Relaxed surfaces of Ni5AsZn2B2 (P4/mbm)

Miller indices refer to the conventional cell with roughly a = 8.6 Å, c = 2.9 Å. A slab's termination, or an adsorbate's site, needn't be the most stable one. Unless it was free, the lattice is the bulk crystal's, which may come from another functional.

A (110) slab (16 As, 32 B, 80 Ni and 32 Zn atoms), relaxed in r2SCAN with the first 84 atoms held:
160
Lattice="11.4284 0 0 0 12.1767 0 0 0 26.1567" pbc="T T F"
As 2.857 6.162 5.777
As 8.571 6.162 5.777
As 0 12.103 5.777
As 5.714 12.103 5.777
Zn 2.857 3.009 6.835
Zn 8.571 3.009 6.835
Zn 0 3.08 6.835
Zn 5.714 3.08 6.835
Ni 1.601 7.855 6.802
Ni 4.113 7.855 6.802
Ni 7.315 7.855 6.802
Ni 9.827 7.855 6.802
Ni 1.256 10.41 6.802
Ni 4.458 10.41 6.802
Ni 6.97 10.41 6.802
Ni 10.172 10.41 6.802
B 0 8.969 7.249
B 5.714 8.969 7.249
B 2.857 9.296 7.249
B 8.571 9.296 7.249
Ni 1.299 0.95 7.505
Ni 4.415 0.95 7.505
Ni 7.014 0.95 7.505
Ni 10.129 0.95 7.505
Ni 1.558 5.138 7.505
Ni 4.157 5.138 7.505
Ni 7.272 5.138 7.505
Ni 9.871 5.138 7.505
B 2.857 1.49 8.624
B 8.571 1.49 8.624
B 0 4.599 8.624
B 5.714 4.599 8.624
Zn 0 6.964 8.555
Zn 5.714 6.964 8.555
Zn 2.857 11.301 8.555
Zn 8.571 11.301 8.555
Zn 2.857 6.976 8.84
Zn 8.571 6.976 8.84
Zn 0 11.289 8.84
Zn 5.714 11.289 8.84
B 0 1.527 8.897
B 5.714 1.527 8.897
Ni 1.429 3.044 8.877
Ni 4.286 3.044 8.877
Ni 7.143 3.044 8.877
Ni 10 3.044 8.877
B 2.857 4.561 8.897
B 8.571 4.561 8.897
Ni 1.429 9.133 8.889
Ni 4.286 9.133 8.889
Ni 7.143 9.133 8.889
Ni 10 9.133 8.889
Ni 1.551 0.881 10.07
Ni 4.164 0.881 10.07
Ni 7.265 0.881 10.07
Ni 9.878 0.881 10.07
Ni 1.307 5.207 10.07
Ni 4.408 5.207 10.07
Ni 7.021 5.207 10.07
Ni 10.122 5.207 10.07
B 0 9.073 10.306
B 5.714 9.073 10.306
B 2.857 9.192 10.306
B 8.571 9.192 10.306
Zn 0 3.002 10.911
Zn 5.714 3.002 10.911
Zn 2.857 3.087 10.911
Zn 8.571 3.087 10.911
Ni 1.487 7.867 11.002
Ni 4.228 7.867 11.002
Ni 7.201 7.867 11.002
Ni 9.942 7.867 11.002
Ni 1.37 10.398 11.002
Ni 4.344 10.398 11.002
Ni 7.085 10.398 11.002
Ni 10.058 10.398 11.002
As 0 0.074 11.779
As 5.714 0.074 11.779
As 2.857 6.014 11.779
As 8.571 6.014 11.779
As 0 6.163 11.878
As 5.714 6.163 11.878
As 2.857 12.103 11.878
As 8.571 12.103 11.878
Ni 1.354 4.309 12.647
Ni 4.357 4.308 12.642
Ni 7.072 4.308 12.642
Ni 10.074 4.309 12.648
Ni 1.482 1.776 12.665
Ni 4.224 1.777 12.657
Ni 7.204 1.777 12.657
Ni 9.947 1.776 12.664
Zn 0 9.095 12.747
Zn 5.714 9.094 12.747
Zn 2.857 9.179 12.746
Zn 8.571 9.179 12.746
B 2.859 3.116 13.333
B 8.569 3.116 13.334
B 0 2.982 13.374
B 5.714 2.977 13.354
Ni 1.547 6.979 13.584
Ni 4.164 6.979 13.583
Ni 7.265 6.979 13.583
Ni 9.881 6.979 13.584
Ni 1.305 11.303 13.589
Ni 4.409 11.303 13.589
Ni 7.019 11.303 13.589
Ni 10.124 11.304 13.59
Zn 2.86 0.89 14.818
Zn 8.568 0.89 14.818
Ni 1.458 3.055 14.766
Ni 4.277 3.053 14.763
Ni 7.151 3.053 14.763
Ni 9.971 3.054 14.767
Zn 0 5.196 14.813
Zn 5.714 5.205 14.812
B 0 7.622 14.756
B 5.714 7.62 14.755
Ni 1.429 9.142 14.78
Ni 4.286 9.14 14.78
Ni 7.142 9.14 14.78
Ni 10 9.142 14.78
B 2.858 10.658 14.761
B 8.57 10.658 14.761
B 2.857 7.586 15.029
B 8.572 7.586 15.028
B 0 10.696 15.036
B 5.714 10.695 15.035
Zn 0 0.893 15.092
Zn 5.714 0.887 15.101
Zn 2.858 5.224 15.097
Zn 8.571 5.223 15.097
Ni 1.299 7.046 16.149
Ni 4.414 7.045 16.148
Ni 7.014 7.045 16.148
Ni 10.129 7.046 16.149
Ni 1.557 11.234 16.153
Ni 4.157 11.231 16.155
Ni 7.271 11.231 16.155
Ni 9.871 11.233 16.153
B 0 2.888 16.395
B 5.714 2.89 16.4
B 2.859 3.215 16.406
B 8.57 3.216 16.407
Zn 2.858 9.107 16.821
Zn 8.571 9.106 16.82
Zn 0 9.171 16.821
Zn 5.714 9.17 16.821
Ni 1.602 1.776 16.852
Ni 4.115 1.776 16.855
Ni 7.314 1.776 16.855
Ni 9.828 1.776 16.853
Ni 1.256 4.33 16.85
Ni 4.458 4.33 16.852
Ni 6.971 4.33 16.852
Ni 10.173 4.33 16.851
As 2.86 0.082 17.88
As 8.569 0.083 17.88
As 0 6.021 17.875
As 5.714 6.022 17.876
